Relaxed structures from a DFT study of the reaction O-H* + HfCp2Me2 → O-Hf(C5H5)2Me* + CH4 (first ligand exchange) on α-cristobalite SiO2(101) with 4.9 single silanols per nm²

They can include metastable forms and reference structures, such as a clean host or a free molecule. Learned potentials proposed many of the starting structures, and made any amorphous part.

A slab (C12H32HfO64Si32), relaxed in r2SCAN+rVV10 with the first 40 atoms held:
141
Lattice="12.8567 0 0 -2.0524 12.6918 0 0 0 27.5" pbc="T T F"
H 7.08 2.814 6
H 3.353 5.987 6
H -0.375 9.16 6
H 8.755 12.333 6
H 1.73 0.184 6.474
H 10.859 3.357 6.474
H 7.132 6.53 6.474
H 3.405 9.703 6.474
O 5.86 1.102 7.332
O 2.133 4.275 7.332
O 11.262 7.448 7.332
O 7.535 10.621 7.332
Si 6.589 2.542 7.355
Si 2.862 5.715 7.355
Si -0.866 8.888 7.355
Si 8.264 12.061 7.355
Si 2.254 0.295 7.843
O 9.267 0.518 7.773
Si 11.383 3.467 7.843
O 5.539 3.691 7.773
Si 7.656 6.64 7.843
O 1.812 6.864 7.773
Si 3.929 9.813 7.843
O 10.941 10.037 7.773
O 0 2.816 7.898
O 9.129 5.989 7.898
O 5.402 9.162 7.898
O 1.675 12.335 7.898
Si 5.232 0.017 8.345
O 2.383 1.84 8.29
Si 1.505 3.19 8.345
O 11.512 5.013 8.29
Si 10.634 6.363 8.345
O 7.785 8.186 8.29
Si 6.907 9.536 8.345
O 4.058 11.358 8.29
O 7.806 2.577 8.414
O 4.078 5.75 8.414
O 0.351 8.923 8.414
O 9.481 12.096 8.414
Si 10.78 11.239 8.848
Si 9.101 1.719 8.852
O 10.408 2.669 8.865
Si 5.38 4.893 8.853
O 6.68 5.85 8.862
Si 1.651 8.066 8.854
O 2.953 9.02 8.863
O -0.775 12.194 8.865
O 5.253 0.666 9.819
O 1.519 3.794 9.842
O 10.664 7.002 9.824
O 6.937 10.178 9.823
O 8.866 1.148 10.344
O 10.59 10.657 10.345
O 5.205 4.326 10.354
O 1.458 7.504 10.357
O 9.246 5.309 11.241
O 5.476 8.51 11.224
O 1.738 11.693 11.218
Si 4.579 0.42 11.258
O 0.028 2.202 11.324
Si 0.874 3.585 11.306
Si 10.005 6.739 11.267
Si 6.262 9.925 11.261
O 3.564 1.623 11.603
O -0.111 4.826 11.623
O 8.967 7.935 11.598
O 5.242 11.126 11.599
Si 9.366 1.324 11.874
Si 5.68 4.539 11.889
Si 1.938 7.713 11.891
Si 11.053 10.875 11.877
O 10.831 0.674 12.039
O 7.155 3.935 12.137
O 3.41 7.103 12.127
O -0.327 10.281 12.147
O 9.51 2.883 12.278
O 5.795 6.106 12.269
O 2.054 9.282 12.27
O -1.702 12.436 12.272
O 5.74 0.421 12.382
Si 12.347 1.11 12.391
O 2.039 3.581 12.427
Si 8.708 4.28 12.383
O 11.16 6.788 12.398
Si 4.955 7.478 12.368
O 7.421 9.929 12.392
Si 1.226 10.662 12.362
Si 8.743 9.064 12.735
Si 5 12.245 12.748
O 8.328 0.543 12.84
Si 3.378 2.735 12.778
O 4.624 3.766 12.827
Si -0.37 5.937 12.774
O 10.011 10.069 12.824
O 0.893 6.945 12.854
O 8.941 4.978 13.838
O 5.166 8.182 13.826
O 1.435 11.368 13.818
O 12.506 1.779 13.86
H 3.21 1.047 14.22
O 3.226 2.01 14.216
H 9.843 4.931 14.187
O -0.733 5.218 14.186
H 6.054 8.11 14.198
O 8.431 8.349 14.168
H 2.339 11.371 14.166
O 4.633 11.515 14.156
H 8.773 7.455 14.288
H 4.98 10.629 14.308
H -0.256 4.416 14.424
H -1.047 9.114 14.389
H -0.172 1.193 14.607
H -0.939 11.788 14.584
C -0.808 8.71 15.361
H 1.414 8.785 15.405
H 9.617 10.75 15.53
C -1.36 11.952 15.563
C 0.486 8.526 15.892
C 10.292 11.396 16.071
H 10.038 8.299 16.237
C 11.112 8.273 16.335
H 2.209 0.585 16.524
C 1.282 0.038 16.593
H 1.942 11.293 16.594
C 0.354 7.976 17.187
Hf -0.658 10.3 17.278
C 10.158 11.812 17.412
C -1.02 7.809 17.457
C 1.465 10.974 17.528
C -1.593 12.634 17.732
H 1.164 7.755 17.865
H 2.091 10.181 17.949
H 9.361 11.536 18.086
H 1.511 11.83 18.21
H 11.413 7.426 18.371
H 0.652 0.394 18.692
C -1.101 10.028 19.455
H 10.743 9.667 19.666
H -0.41 9.303 19.897
H -0.983 10.972 19.997

A slab (C12H32HfO64Si32), relaxed in r2SCAN+rVV10 with the first 40 atoms held:
141
Lattice="12.8567 0 0 -2.0524 12.6918 0 0 0 27.5" pbc="T T F"
H 7.08 2.814 6
H 3.353 5.987 6
H -0.375 9.16 6
H 8.755 12.333 6
H 1.73 0.184 6.474
H 10.859 3.357 6.474
H 7.132 6.53 6.474
H 3.405 9.703 6.474
O 5.86 1.102 7.332
O 2.133 4.275 7.332
O 11.262 7.448 7.332
O 7.535 10.621 7.332
Si 6.589 2.542 7.355
Si 2.862 5.715 7.355
Si -0.866 8.888 7.355
Si 8.264 12.061 7.355
Si 2.254 0.295 7.843
O 9.267 0.518 7.773
Si 11.383 3.467 7.843
O 5.539 3.691 7.773
Si 7.656 6.64 7.843
O 1.812 6.864 7.773
Si 3.929 9.813 7.843
O 10.941 10.037 7.773
O 0 2.816 7.898
O 9.129 5.989 7.898
O 5.402 9.162 7.898
O 1.675 12.335 7.898
Si 5.232 0.017 8.345
O 2.383 1.84 8.29
Si 1.505 3.19 8.345
O 11.512 5.013 8.29
Si 10.634 6.363 8.345
O 7.785 8.186 8.29
Si 6.907 9.536 8.345
O 4.058 11.358 8.29
O 7.806 2.577 8.414
O 4.078 5.75 8.414
O 0.351 8.923 8.414
O 9.481 12.096 8.414
Si 9.106 1.719 8.848
O 10.406 2.676 8.865
Si 5.375 4.892 8.853
O 6.681 5.843 8.865
Si 1.653 8.067 8.853
O 2.954 9.023 8.862
Si 10.779 11.237 8.852
O -0.776 12.193 8.863
O 5.264 0.663 9.821
O 1.499 3.832 9.826
O 10.648 6.98 9.836
O 6.944 10.181 9.82
O 8.923 1.126 10.341
O 5.149 4.328 10.35
O 10.587 10.649 10.344
O 1.482 7.508 10.358
O 5.519 8.493 11.231
O 1.721 11.708 11.213
Si 4.576 0.421 11.254
O 0.028 2.216 11.278
Si 0.837 3.623 11.281
O 9.164 5.386 11.315
Si 9.996 6.777 11.296
Si 6.272 9.926 11.257
O 3.57 1.635 11.584
O -0.153 4.847 11.629
O 9.003 8.014 11.607
O 5.23 11.122 11.569
Si 9.375 1.348 11.877
Si 5.639 4.513 11.882
Si 1.96 7.741 11.89
Si 11.065 10.885 11.875
O 7.104 3.866 12.068
O 3.431 7.131 12.146
O -0.322 10.272 12.126
O 10.843 0.747 12.175
O 9.473 2.916 12.245
O -1.67 12.461 12.199
O 5.782 6.073 12.282
O 2.079 9.312 12.254
O 5.731 0.412 12.39
Si 12.398 1.133 12.383
O 2.017 3.614 12.386
Si 8.632 4.289 12.377
O 11.154 6.785 12.421
Si 4.984 7.473 12.382
O 7.421 9.978 12.395
Si 1.218 10.672 12.361
Si 3.326 2.741 12.746
Si 5 12.234 12.723
O 8.316 0.555 12.817
O 4.6 3.734 12.847
Si -0.349 5.968 12.794
O 0.903 6.986 12.841
Si 8.751 9.127 12.759
O 10.013 10.134 12.846
O 8.848 4.963 13.843
O 5.229 8.183 13.831
O 1.426 11.384 13.815
O -0.25 1.736 13.878
H 0.657 1.939 14.145
O 2.978 1.994 14.149
O 4.696 11.491 14.14
H 6.137 8.143 14.167
O 8.385 8.405 14.17
H 4.984 10.573 14.221
H 2.309 11.306 14.2
H 3.263 1.078 14.251
O -0.453 5.312 14.266
H 11.667 4.721 14.449
H 8.88 7.617 14.419
H 10.264 1.866 14.572
H 8.737 4.371 14.603
H 7.694 12.009 14.563
H 7.604 2.038 15.008
C 9.779 2.299 15.429
C 7.964 11.797 15.587
C 8.385 2.399 15.662
H 11.98 0.133 15.797
C 9.148 12.225 16.242
H 6.239 10.601 16.334
C 7.206 11.043 16.512
C 10.451 2.826 16.556
H 11.522 2.871 16.687
H 4.573 12.683 16.692
C 8.202 3.008 16.93
Hf 9.298 0.733 17.322
H 7.252 3.206 17.4
C 9.472 3.272 17.479
C 7.155 0.172 17.634
C 9.11 11.744 17.568
C 7.909 11.018 17.735
H 6.611 0.96 18.165
H 5.018 11.948 18.227
H 9.852 11.921 18.331
H 9.668 3.717 18.441
H 7.569 10.558 18.65
C 9.818 1.056 19.474
H 10.815 1.482 19.632
H 9.104 1.749 19.933
H 9.78 0.12 20.04

A slab (C12H32HfO64Si32), relaxed in r2SCAN+rVV10 with the first 40 atoms held:
141
Lattice="12.8567 0 0 -2.0524 12.6918 0 0 0 27.5" pbc="T T F"
H 7.08 2.814 6
H 3.353 5.987 6
H -0.375 9.16 6
H 8.755 12.333 6
H 1.73 0.184 6.474
H 10.859 3.357 6.474
H 7.132 6.53 6.474
H 3.405 9.703 6.474
O 5.86 1.102 7.332
O 2.133 4.275 7.332
O 11.262 7.448 7.332
O 7.535 10.621 7.332
Si 6.589 2.542 7.355
Si 2.862 5.715 7.355
Si -0.866 8.888 7.355
Si 8.264 12.061 7.355
Si 2.254 0.295 7.843
O 9.267 0.518 7.773
Si 11.383 3.467 7.843
O 5.539 3.691 7.773
Si 7.656 6.64 7.843
O 1.812 6.864 7.773
Si 3.929 9.813 7.843
O 10.941 10.037 7.773
O 0 2.816 7.898
O 9.129 5.989 7.898
O 5.402 9.162 7.898
O 1.675 12.335 7.898
Si 5.232 0.017 8.345
O 2.383 1.84 8.29
Si 1.505 3.19 8.345
O 11.512 5.013 8.29
Si 10.634 6.363 8.345
O 7.785 8.186 8.29
Si 6.907 9.536 8.345
O 4.058 11.358 8.29
O 7.806 2.577 8.414
O 4.078 5.75 8.414
O 0.351 8.923 8.414
O 9.481 12.096 8.414
Si 10.783 11.241 8.845
Si 9.105 1.717 8.853
O 10.406 2.675 8.863
Si 5.377 4.892 8.854
O 6.68 5.847 8.864
Si 1.651 8.065 8.852
O 2.952 9.022 8.863
O -0.774 12.197 8.862
O 5.251 0.657 9.825
O 1.532 3.835 9.821
O 10.618 6.992 9.835
O 6.929 10.165 9.829
O 8.921 1.121 10.344
O 1.461 7.49 10.35
O 10.606 10.667 10.34
O 5.176 4.321 10.352
O 0.032 2.195 11.217
O 5.44 8.511 11.234
O 1.733 11.698 11.244
Si 4.577 0.42 11.266
Si 0.838 3.598 11.25
O 9.163 5.37 11.303
Si 9.959 6.78 11.295
Si 6.24 9.919 11.263
O 3.563 1.632 11.597
O -0.172 4.813 11.573
O 5.227 11.14 11.578
O 8.977 8.009 11.653
Si 9.382 1.346 11.882
Si 5.649 4.526 11.889
Si 1.929 7.699 11.887
Si 11.067 10.914 11.869
O 7.108 3.893 12.129
O 3.395 7.086 12.143
O 10.857 0.745 12.151
O 9.493 2.916 12.224
O -0.331 10.284 12.155
O -1.647 12.482 12.225
O 5.773 6.091 12.267
O 2.041 9.269 12.256
O 5.732 0.429 12.4
Si 12.401 1.149 12.362
O 1.985 3.6 12.392
Si 8.65 4.283 12.4
O 11.139 6.784 12.405
Si 4.941 7.469 12.38
O 7.373 9.926 12.415
Si 1.221 10.651 12.377
Si 3.318 2.755 12.741
Si -0.397 5.916 12.737
Si 5.005 12.252 12.737
O 8.328 0.557 12.826
O 4.582 3.755 12.833
O 0.863 6.924 12.824
Si 8.744 9.15 12.789
O 9.982 10.187 12.808
O -0.209 1.83 13.825
O 5.167 8.166 13.836
O 1.454 11.321 13.848
O 8.823 4.872 13.898
H 0.708 1.813 14.135
O 4.656 11.508 14.146
O 2.962 2.031 14.159
H 9.723 5.003 14.217
O -0.709 5.176 14.155
H 6.03 8.031 14.247
H -0.529 8.627 14.222
H 2.365 11.279 14.173
H -0.38 4.278 14.273
O 8.476 8.525 14.257
H 5.043 10.637 14.289
H 3.43 1.216 14.366
H 9.232 8.313 14.821
H 2.021 8.593 15.088
C -1.087 8.842 15.118
H -1.154 11.063 15.131
C -1.404 10.128 15.608
H 1.293 7.106 15.675
H 11.388 6.818 15.958
C 11.252 7.887 16.026
C 1.702 8.07 15.997
H 0.667 12.182 16.432
H 2.907 10.695 16.491
H 2.61 7.873 16.579
C 10.731 9.97 16.818
C 10.607 8.586 17.075
Hf 0.216 9.183 17.245
C 0.992 11.552 17.245
C 2.171 10.776 17.277
H 10.33 10.766 17.426
H 10.134 8.14 17.936
H -0.321 6.69 18.43
C 2.212 10.093 18.512
C 0.306 11.352 18.471
H 2.968 9.387 18.819
H -0.622 11.818 18.762
C 0.027 7.638 18.855
H 1.003 7.457 19.319
C 1.066 10.453 19.253
H -0.664 7.894 19.665
H 0.804 10.084 20.232

A slab (C12H32HfO64Si32), relaxed in r2SCAN+rVV10 with the first 40 atoms held:
141
Lattice="12.8567 0 0 -2.0524 12.6918 0 0 0 27.5" pbc="T T F"
H 7.08 2.814 6
H 3.353 5.987 6
H -0.375 9.16 6
H 8.755 12.333 6
H 1.73 0.184 6.474
H 10.859 3.357 6.474
H 7.132 6.53 6.474
H 3.405 9.703 6.474
O 5.86 1.102 7.332
O 2.133 4.275 7.332
O 11.262 7.448 7.332
O 7.535 10.621 7.332
Si 6.589 2.542 7.355
Si 2.862 5.715 7.355
Si -0.866 8.888 7.355
Si 8.264 12.061 7.355
Si 2.254 0.294 7.843
O 9.266 0.518 7.774
Si 11.383 3.467 7.843
O 5.539 3.691 7.774
Si 7.656 6.64 7.843
O 1.812 6.864 7.774
Si 3.929 9.813 7.843
O 10.942 10.037 7.774
O 0 2.816 7.898
O 9.129 5.989 7.898
O 5.402 9.162 7.898
O 1.675 12.335 7.898
Si 5.232 0.017 8.345
O 2.383 1.84 8.29
Si 1.505 3.19 8.345
O 11.512 5.013 8.29
Si 10.634 6.363 8.345
O 7.785 8.186 8.29
Si 6.907 9.536 8.345
O 4.058 11.358 8.29
O 7.806 2.577 8.414
O 4.078 5.75 8.414
O 0.351 8.923 8.414
O 9.48 12.096 8.414
Si 10.777 11.241 8.84
Si 9.108 1.718 8.853
O 10.407 2.677 8.863
Si 5.377 4.892 8.855
O 6.681 5.846 8.864
Si 1.65 8.064 8.853
O 2.952 9.02 8.865
O -0.774 12.191 8.865
O 5.257 0.638 9.837
O 1.541 3.839 9.819
O 10.64 6.994 9.834
O 6.931 10.173 9.826
O 8.946 1.123 10.345
O 1.454 7.486 10.35
O 10.545 10.663 10.325
O 5.182 4.325 10.355
O 0.105 2.161 11.229
O 5.481 8.497 11.23
Si 4.627 0.403 11.303
Si 0.879 3.582 11.26
O 9.217 5.351 11.3
Si 10 6.765 11.297
Si 6.268 9.914 11.269
O 1.754 11.698 11.289
O 3.621 1.621 11.645
O -0.145 4.781 11.602
O 5.251 11.116 11.621
O 9.003 7.981 11.659
Si 11.086 10.867 11.829
Si 9.431 1.342 11.876
Si 5.687 4.524 11.884
Si 1.949 7.682 11.879
O -0.318 10.184 11.984
O 10.909 0.733 12.132
O 7.149 3.884 12.093
O 3.42 7.065 12.098
O 9.547 2.911 12.225
O -1.603 12.426 12.218
O 5.81 6.087 12.271
O 2.059 9.243 12.277
O 5.794 0.405 12.419
Si 12.459 1.105 12.358
O 2.038 3.602 12.387
Si 8.687 4.268 12.392
O 11.184 6.779 12.404
Si 4.961 7.456 12.364
O 7.423 9.915 12.399
Si 1.202 10.611 12.351
O 8.382 0.568 12.826
Si 3.368 2.762 12.764
Si -0.363 5.9 12.753
O 0.908 6.899 12.845
Si 8.779 9.127 12.785
O 10.042 10.139 12.822
Si 5.074 12.241 12.781
O 4.637 3.757 12.851
O -0.151 1.763 13.833
O 5.132 8.157 13.827
O 1.323 11.286 13.817
O 8.824 4.859 13.893
H 0.774 1.799 14.119
O 2.98 2.094 14.199
H 9.713 5.022 14.227
O -0.674 5.177 14.179
H 5.997 8.073 14.247
H 4.852 10.578 14.244
O 4.903 11.54 14.231
H -0.376 4.267 14.286
O 8.51 8.504 14.256
H -0.698 8.92 14.292
H 3.526 1.379 14.54
H 1.421 10.683 14.575
H 9.26 8.421 14.854
H 1.786 8.577 15.037
C -1.106 8.919 15.291
H 10.649 10.851 15.378
H -0.28 12.604 15.59
H 2.868 9.747 15.81
C 1.942 9.18 15.934
C 10.96 9.941 15.866
H -0.365 6.993 16.121
H 2.32 12.115 16.083
C -0.936 7.898 16.258
C 0.151 12.363 16.55
H 2.162 8.44 16.728
C 1.52 12.106 16.807
C 10.641 9.548 17.193
Hf 0.227 9.962 17.17
C 11.223 8.28 17.424
C -0.549 12.247 17.779
H 10.037 10.106 17.892
H -1.608 12.403 17.918
C 1.657 11.803 18.177
H 11.163 7.714 18.34
H 2.574 11.53 18.676
C 0.381 11.896 18.78
H 0.786 7.804 18.927
C 0.732 8.886 19.081
H 1.701 9.213 19.474
H 0.157 11.707 19.818
H -0.002 9.054 19.876

A slab (C11H28HfO64Si32), relaxed in r2SCAN+rVV10 with the first 40 atoms held:
136
Lattice="12.8567 0 0 -2.0524 12.6918 0 0 0 27.5" pbc="T T F"
H 7.08 2.814 6
H 3.353 5.987 6
H -0.375 9.16 6
H 8.755 12.333 6
H 1.73 0.184 6.474
H 10.859 3.357 6.474
H 7.132 6.53 6.474
H 3.405 9.703 6.474
O 5.86 1.102 7.332
O 2.133 4.275 7.332
O 11.262 7.448 7.332
O 7.535 10.621 7.332
Si 6.589 2.542 7.355
Si 2.862 5.715 7.355
Si -0.866 8.888 7.355
Si 8.264 12.061 7.355
Si 2.254 0.295 7.843
O 9.267 0.518 7.773
Si 11.383 3.467 7.843
O 5.539 3.691 7.773
Si 7.656 6.64 7.843
O 1.812 6.864 7.773
Si 3.929 9.813 7.843
O 10.941 10.037 7.773
O 0 2.816 7.898
O 9.129 5.989 7.898
O 5.402 9.162 7.898
O 1.675 12.335 7.898
Si 5.232 0.017 8.345
O 2.383 1.84 8.29
Si 1.505 3.19 8.345
O 11.512 5.013 8.29
Si 10.634 6.363 8.345
O 7.785 8.186 8.29
Si 6.907 9.536 8.345
O 4.058 11.358 8.29
O 7.806 2.577 8.414
O 4.078 5.75 8.414
O 0.351 8.923 8.414
O 9.481 12.096 8.414
Si 9.109 1.721 8.846
Si 5.379 4.89 8.849
O 10.407 2.68 8.862
O 6.678 5.849 8.863
Si 1.651 8.063 8.851
O 2.951 9.021 8.864
Si 10.78 11.238 8.852
O -0.775 12.193 8.864
O 5.224 0.654 9.831
O 1.524 3.842 9.816
O 10.659 7.014 9.82
O 6.901 10.181 9.827
O 8.946 1.137 10.34
O 5.205 4.282 10.336
O 1.465 7.466 10.341
O 10.584 10.661 10.35
O 0.082 2.18 11.244
O 9.182 5.381 11.242
Si 4.58 0.438 11.295
Si 0.856 3.603 11.258
Si 9.986 6.787 11.263
O 5.453 8.561 11.285
Si 6.244 9.974 11.286
O 1.74 11.713 11.299
O -0.171 4.806 11.586
O 8.981 8.003 11.598
O 5.249 11.189 11.645
O 3.573 1.652 11.653
Si 9.425 1.382 11.865
Si 5.688 4.53 11.862
Si 1.946 7.683 11.873
Si 11.074 10.873 11.88
O 7.153 3.912 12.141
O 3.413 7.064 12.13
O -0.322 10.236 12.114
O 10.885 0.76 12.155
O 9.555 2.955 12.209
O 5.817 6.106 12.164
O 2.065 9.253 12.219
O -1.648 12.44 12.241
O 5.752 0.462 12.406
Si 12.438 1.129 12.38
O 2.017 3.643 12.378
Si 8.697 4.312 12.364
O 11.144 6.794 12.393
Si 4.958 7.458 12.369
O 7.429 9.989 12.39
Si 1.22 10.62 12.381
Si -0.391 5.926 12.738
Si 8.743 9.123 12.744
O 8.354 0.645 12.816
Si 3.345 2.807 12.773
O 4.632 3.788 12.835
O 0.886 6.913 12.828
O 10.016 10.116 12.845
Si 5.038 12.318 12.796
O -0.178 1.794 13.848
O 8.929 4.958 13.845
O 5.17 8.025 13.874
O 1.398 11.203 13.888
H 6.084 8.213 14.126
H 0.729 1.754 14.184
O 2.967 2.199 14.227
H 9.843 4.938 14.161
O -0.747 5.202 14.154
O 8.389 8.403 14.166
H 2.309 11.352 14.168
O 4.814 11.673 14.241
H -0.331 4.353 14.337
H 8.761 7.529 14.324
H 3.641 1.77 14.772
H 7.679 12.392 14.923
H 8.227 1.909 15.065
H 3.404 9.33 15.137
H 5.547 1.61 15.467
H 4.341 0.291 15.617
C 9.23 0.069 15.806
C 8.436 1.232 15.879
C 5.203 0.776 16.09
C 3.63 9.73 16.113
Hf 4.828 11.953 16.207
H 5.688 8.946 16.463
H 1.822 10.903 16.64
C 4.854 9.542 16.802
C 2.814 10.565 16.897
H 4.858 1.187 17.042
C 7.149 12.13 17.071
C 7.932 1.338 17.197
H 7.662 11.218 17.335
H 7.287 2.12 17.565
C 8.406 0.236 17.938
C 4.767 10.228 18.038
C 3.52 10.883 18.087
H 5.535 10.263 18.795
H 3.161 11.512 18.888
H 8.195 0.032 18.976

A slab (C11H28HfO64Si32), relaxed in r2SCAN+rVV10 with the first 40 atoms held:
136
Lattice="12.8567 0 0 -2.0524 12.6918 0 0 0 27.5" pbc="T T F"
H 7.08 2.814 6
H 3.353 5.987 6
H -0.375 9.16 6
H 8.755 12.333 6
H 1.73 0.184 6.474
H 10.859 3.357 6.474
H 7.132 6.53 6.474
H 3.405 9.703 6.474
O 5.86 1.102 7.332
O 2.133 4.275 7.332
O 11.262 7.448 7.332
O 7.535 10.621 7.332
Si 6.589 2.542 7.355
Si 2.862 5.715 7.355
Si -0.866 8.888 7.355
Si 8.264 12.061 7.355
Si 2.254 0.295 7.843
O 9.267 0.518 7.773
Si 11.383 3.467 7.843
O 5.539 3.691 7.773
Si 7.656 6.64 7.843
O 1.812 6.864 7.773
Si 3.929 9.813 7.843
O 10.941 10.037 7.773
O 0 2.816 7.898
O 9.129 5.989 7.898
O 5.402 9.162 7.898
O 1.675 12.335 7.898
Si 5.232 0.017 8.345
O 2.383 1.84 8.29
Si 1.505 3.19 8.345
O 11.512 5.013 8.29
Si 10.634 6.363 8.345
O 7.785 8.186 8.29
Si 6.907 9.536 8.345
O 4.058 11.358 8.29
O 7.806 2.577 8.414
O 4.078 5.75 8.414
O 0.351 8.923 8.414
O 9.481 12.096 8.414
Si 10.774 11.236 8.847
Si 9.108 1.72 8.851
O 10.408 2.677 8.863
Si 5.378 4.893 8.851
O 6.68 5.848 8.863
Si 1.651 8.067 8.856
O 2.953 9.021 8.862
O -0.775 12.186 8.867
O 1.539 3.846 9.817
O 10.674 7.012 9.818
O 6.944 10.19 9.817
O 5.224 0.581 9.863
O 10.51 10.653 10.327
O 8.929 1.16 10.354
O 5.196 4.318 10.35
O 1.474 7.507 10.364
O 0.14 2.126 11.2
O 9.214 5.339 11.208
O 5.457 8.543 11.2
Si 4.612 0.394 11.349
Si 0.879 3.566 11.255
Si 10 6.754 11.253
Si 6.265 9.948 11.253
O 1.728 11.708 11.459
O -0.173 4.742 11.605
O 8.976 7.953 11.589
O 5.27 11.167 11.597
O 3.643 1.655 11.651
Si 11.041 10.824 11.842
Si 9.424 1.377 11.882
Si 5.684 4.555 11.877
Si 1.932 7.709 11.906
O -0.361 10.16 11.977
O 10.899 0.766 12.109
O 7.152 3.938 12.129
O 5.81 6.128 12.217
O 3.418 7.125 12.156
O -1.664 12.386 12.239
Si 12.454 1.099 12.339
O 9.541 2.943 12.263
Si 4.971 7.5 12.347
O 2.002 9.256 12.35
O 5.802 0.429 12.449
O 2.034 3.608 12.385
Si 8.699 4.314 12.36
O 11.158 6.759 12.384
O 7.42 9.929 12.386
Si 1.113 10.611 12.492
Si -0.386 5.882 12.737
Si 8.738 9.066 12.742
O 8.385 0.603 12.838
Si 3.377 2.792 12.769
O 0.895 6.864 12.826
O 10.005 10.067 12.838
Si 5.086 12.266 12.781
O 4.631 3.809 12.85
O -0.153 1.79 13.795
O 8.922 5.032 13.811
O 5.244 8.192 13.799
O 1.071 11.158 13.991
H 0.767 1.786 14.094
H 6.154 8.152 14.126
O 3.008 2.136 14.211
H 9.821 4.971 14.165
O -0.737 5.184 14.168
H 8.69 7.399 14.234
O 8.406 8.318 14.153
H 5.058 10.567 14.224
O 4.935 11.522 14.212
H -0.363 4.312 14.336
H 3.211 9.253 14.543
H 3.615 1.508 14.62
H -1.759 11.758 14.648
H 0.956 7.94 15.122
C 2.738 9.223 15.508
H 5.265 0.013 15.735
C -1.384 11.716 15.657
C 1.535 8.54 15.809
H 1.497 1.064 15.984
Hf 1.01 10.977 15.981
H 11.05 9.608 16.242
C 4.428 0.025 16.444
C 1.297 0.071 16.352
H 3.948 1.009 16.42
C -1.387 10.572 16.491
C 3.17 9.89 16.669
H 4.04 10.522 16.75
C 1.242 8.765 17.172
H 2.824 12.648 17.44
C -0.397 12.285 17.639
H 0.393 8.368 17.705
C 2.237 9.616 17.702
C -0.806 10.944 17.733
H 2.163 0.162 18.403
H -0.679 10.307 18.593
H 2.28 9.995 18.712

A slab (C11H28HfO64Si32), relaxed in r2SCAN+rVV10 with the first 40 atoms held:
136
Lattice="12.8567 0 0 -2.0524 12.6918 0 0 0 27.5" pbc="T T F"
H 7.08 2.814 6
H 3.353 5.987 6
H -0.375 9.16 6
H 8.755 12.333 6
H 1.73 0.184 6.474
H 10.859 3.357 6.474
H 7.132 6.53 6.474
H 3.405 9.703 6.474
O 5.86 1.102 7.332
O 2.133 4.275 7.332
O 11.262 7.448 7.332
O 7.535 10.621 7.332
Si 6.589 2.542 7.355
Si 2.862 5.715 7.355
Si -0.866 8.888 7.355
Si 8.264 12.061 7.355
Si 2.254 0.295 7.843
O 9.267 0.518 7.773
Si 11.383 3.467 7.843
O 5.539 3.691 7.773
Si 7.656 6.64 7.843
O 1.812 6.864 7.773
Si 3.929 9.813 7.843
O 10.941 10.037 7.773
O 0 2.816 7.898
O 9.129 5.989 7.898
O 5.402 9.162 7.898
O 1.675 12.335 7.898
Si 5.232 0.017 8.345
O 2.383 1.84 8.29
Si 1.505 3.19 8.345
O 11.512 5.013 8.29
Si 10.634 6.363 8.345
O 7.785 8.186 8.29
Si 6.907 9.536 8.345
O 4.058 11.358 8.29
O 7.806 2.577 8.414
O 4.078 5.75 8.414
O 0.351 8.923 8.414
O 9.481 12.096 8.414
Si 9.106 1.722 8.847
O 10.408 2.677 8.863
Si 5.378 4.889 8.852
O 6.678 5.848 8.864
Si 1.651 8.065 8.854
O 2.953 9.02 8.864
Si 10.781 11.238 8.856
O -0.774 12.195 8.863
O 5.258 0.676 9.81
O 1.532 3.823 9.829
O 10.659 7.002 9.824
O 6.878 10.173 9.833
O 8.921 1.149 10.343
O 5.189 4.287 10.34
O 1.457 7.495 10.354
O 10.602 10.675 10.362
Si 4.581 0.414 11.241
O 0.065 2.169 11.244
O 9.171 5.361 11.232
O 1.768 11.673 11.206
Si 0.859 3.58 11.269
Si 9.976 6.767 11.26
O 5.47 8.528 11.313
Si 6.242 9.954 11.304
O 3.531 1.601 11.564
O -0.152 4.794 11.6
O 8.976 7.988 11.587
O 5.229 11.152 11.686
Si 9.39 1.376 11.873
Si 5.658 4.501 11.875
Si 1.93 7.694 11.892
Si 11.07 10.882 11.901
O 10.854 0.754 12.139
O 7.132 3.898 12.139
O 3.394 7.069 12.138
O 9.527 2.945 12.245
O 5.768 6.068 12.225
O -0.306 10.293 12.155
O 2.053 9.26 12.274
O -1.68 12.448 12.287
O 5.732 0.469 12.366
Si 12.397 1.134 12.383
O 2.012 3.583 12.408
Si 8.673 4.309 12.368
O 11.133 6.767 12.392
Si 4.941 7.444 12.402
O 7.442 9.98 12.389
Si 1.248 10.653 12.36
Si 3.337 2.708 12.732
Si -0.397 5.913 12.747
Si 8.746 9.099 12.748
O 8.326 0.627 12.819
O 4.61 3.702 12.821
O 0.866 6.919 12.837
O 10.028 10.083 12.846
Si 5 12.313 12.804
O -0.251 1.829 13.846
O 8.891 4.993 13.833
O 1.514 11.373 13.807
O 5.126 8.023 13.904
O 3.046 1.945 14.146
H 2.442 11.361 14.091
H 3.299 1.014 14.183
H 0.646 1.774 14.203
H 9.793 4.953 14.18
O -0.742 5.182 14.162
H 6.03 8.216 14.188
O 8.398 8.352 14.152
H -0.383 4.298 14.3
H 8.712 7.448 14.266
O 4.693 11.724 14.257
H 6.421 2.011 14.525
H 9.021 1.69 15.09
H 3.789 9.265 15.44
C 6.841 1.794 15.497
H 7.802 12.037 15.515
H 7.243 10.369 15.641
C 8.207 1.637 15.795
C 7.194 11.353 16.117
Hf 5.067 12.058 16.197
H 2.032 11.105 16.342
C 3.869 9.837 16.351
C 6.104 1.585 16.687
H 5.03 1.646 16.786
C 2.965 10.827 16.811
H 7.687 11.258 17.091
C 8.328 1.36 17.179
H 5.805 9.134 17.183
C 4.943 9.777 17.26
H 9.251 1.182 17.707
C 7.033 1.342 17.734
C 3.472 11.353 18.021
C 4.704 10.721 18.292
H 3.003 12.118 18.619
H 6.792 1.164 18.77
H 5.353 10.92 19.132
